Relaxed structures: I4/mmm WSi2(001) on Im-3m Nb(100)

1 cell of WSi2(001) on 1 of Nb(100), with [010] along [001]; the film is strained by +2.8% and +2.8% in the plane and −0.9% along its normal. The learned potential PET-MAD placed the film on the substrate, for up to three pairs of terminations. DFT then relaxed up to 6 Å on each side of the interface, with the rest of the substrate held and the rest of the film rigid, and the same atoms of each slab alone.

The interface (7 Nb, 6 Si and 3 W atoms), relaxed in r2SCAN+rVV10:
16
Lattice="3.2942 0 0 0 3.2942 0 0 0 34.56" pbc="T T F"
Nb 3.291 3.288 6.661
Nb 1.646 1.645 8.126
Nb 0.001 0.001 9.787
Nb 1.647 1.647 11.45
Nb 3.292 0.009 13.062
Nb 1.642 1.666 14.736
Nb 3.288 0.023 16.259
Si 1.641 1.67 17.646
W 3.288 0.021 18.997
Si 1.641 1.668 20.263
Si 3.288 0.021 21.603
W 1.641 1.668 22.87
Si 3.289 0.02 24.136
Si 1.641 1.665 25.423
W 3.286 0.018 26.686
Si 1.641 1.664 27.89

The slab of Im-3m Nb(100) alone (7 Nb atoms), relaxed in r2SCAN+rVV10:
7
Lattice="3.2942 0 0 0 3.2942 0 0 0 23.04" pbc="T T F"
Nb 3.291 3.288 6.735
Nb 1.646 1.645 8.2
Nb 0.001 0.001 9.861
Nb 1.647 1.647 11.524
Nb 0.001 0.001 13.169
Nb 1.649 1.648 14.832
Nb 0.004 0.002 16.273

The strained slab of I4/mmm WSi2(001) alone (6 Si and 3 W atoms), relaxed in r2SCAN+rVV10:
9
Lattice="3.2942 0 0 0 3.2942 0 0 0 24" pbc="T T F"
Si 1.64 1.663 6.985
W 3.287 0.016 8.16
Si 1.64 1.664 9.439
Si 3.286 0.018 10.713
W 1.639 1.665 12.002
Si 3.287 0.017 13.268
Si 1.639 1.662 14.555
W 3.284 0.015 15.818
Si 1.639 1.661 17.022
